Relaxed structures: β-In0.25Ga1.75O3/β-Al0.25In0.25Ga1.5O3 on β-Al0.25In0.25Ga1.5O3(010)

Each layer is strained to the substrate's lattice, and an alloy is one ordered cell. In a superlattice, the layers' middles were held while the interfaces relaxed.

A superlattice of the two layers (Al4Ga45In7O84), relaxed in r2SCAN:
140
Lattice="5.838 0 0 -2.8594 12.0453 0 0 0 21.567" pbc="T T T"
Ga 4.334 0.977 0.005
O 0.201 9.981 0.042
Ga -1.431 10.91 0.004
O 2.767 10.068 0.056
Ga 1.306 1.805 1.533
O 1.508 3.867 1.529
O 4.405 4.037 1.525
Ga 0.067 5.038 1.527
Ga 2.989 7.273 1.528
O -1.199 8.069 1.532
O 1.39 8.225 1.537
O -1.387 11.922 1.538
O 1.449 11.985 1.528
Al 1.571 10.137 1.551
Ga 4.33 0.955 3.067
O 0.115 1.831 3.066
O 2.736 1.934 3.067
In 3.019 4.118 3.064
O 0.148 6.063 3.063
O 2.946 6.261 3.066
Ga 0.002 8.009 3.065
O 0.215 9.993 3.066
O 2.736 10.083 3.072
Ga -1.442 10.894 3.065
Ga 1.305 1.792 4.6
O 1.507 3.864 4.6
O 4.409 4.04 4.6
Ga 0.071 5.041 4.6
Ga 2.994 7.278 4.6
O -1.201 8.091 4.6
O 1.393 8.233 4.6
Al 1.579 10.138 4.6
O -1.392 11.907 4.6
O 1.449 11.978 4.6
Ga 4.331 0.953 6.133
O 0.116 1.827 6.133
O 2.735 1.93 6.133
In 3.018 4.115 6.133
O 0.149 6.07 6.133
O 2.947 6.262 6.133
Ga 0.002 8.016 6.133
O 0.218 9.994 6.133
O 2.738 10.079 6.133
Ga -1.44 10.89 6.133
Ga 1.304 1.795 7.669
O 1.507 3.863 7.669
O 4.406 4.043 7.67
Ga 0.071 5.041 7.669
Ga 2.993 7.274 7.671
O -1.199 8.083 7.671
O 1.393 8.233 7.67
Al 1.578 10.139 7.664
O -1.393 11.908 7.667
O 1.445 11.98 7.669
Ga 4.329 0.955 9.204
O 0.114 1.83 9.204
O 2.734 1.934 9.203
In 3.018 4.116 9.207
O 0.149 6.061 9.207
O 2.941 6.26 9.206
Ga 0 8.008 9.207
O 0.211 9.992 9.205
O 2.734 10.087 9.198
Ga -1.444 10.898 9.205
Ga 1.303 1.806 10.739
O 1.506 3.864 10.744
O 4.402 4.036 10.749
Ga 0.065 5.038 10.745
Ga 2.987 7.271 10.745
O -1.199 8.062 10.741
O 1.39 8.226 10.737
Al 1.57 10.138 10.722
O -1.39 11.924 10.735
O 1.446 11.987 10.746
O 0.196 9.98 12.235
O 2.763 10.071 12.221
Ga 4.333 0.979 12.271
O 0.123 1.839 12.282
O 2.731 1.939 12.282
In 3.014 4.119 12.287
O 0.143 6.053 12.287
O 2.941 6.257 12.283
Ga -0.011 8.002 12.283
Ga -1.434 10.913 12.271
O 4.308 -0.001 13.832
Ga 1.306 1.808 13.825
O 1.509 3.866 13.829
O 4.399 4.034 13.831
Ga 0.064 5.032 13.828
Ga 2.992 7.254 13.831
O -1.206 8.065 13.827
O 1.372 8.175 13.825
Ga 1.598 10.141 13.813
O -1.397 11.916 13.821
Ga 4.34 1.005 15.376
O 0.133 1.853 15.376
O 2.731 1.947 15.376
In 3.016 4.122 15.376
O 0.134 6.04 15.376
O 2.945 6.253 15.376
Ga -0.018 7.988 15.376
O 0.185 9.972 15.376
O 2.797 10.054 15.376
Ga -1.422 10.931 15.376
O 4.312 0.005 16.924
Ga 1.31 1.818 16.924
O 1.511 3.869 16.924
O 4.398 4.027 16.924
Ga 0.061 5.03 16.924
Ga 2.989 7.252 16.924
O -1.205 8.051 16.924
O 1.369 8.166 16.924
Ga 1.59 10.139 16.924
O -1.389 11.93 16.924
Ga 4.34 1.003 18.471
O 0.134 1.848 18.472
O 2.73 1.945 18.473
In 3.014 4.12 18.469
O 0.136 6.046 18.468
O 2.946 6.253 18.471
Ga -0.017 7.996 18.47
O 0.187 9.972 18.472
O 2.797 10.051 18.476
Ga -1.421 10.926 18.47
Ga 1.307 1.805 20.02
O 1.508 3.866 20.015
O 4.401 4.035 20.011
Ga 0.065 5.036 20.013
Ga 2.993 7.256 20.014
O -1.206 8.071 20.018
O 1.373 8.174 20.021
Ga 1.6 10.14 20.037
O -1.394 11.914 20.024
O 1.45 12.043 20.013
O 0.123 1.839 21.561
O 2.732 1.939 21.562
In 3.017 4.118 21.554
O 0.143 6.055 21.554
O 2.945 6.257 21.559
Ga -0.01 8.002 21.559
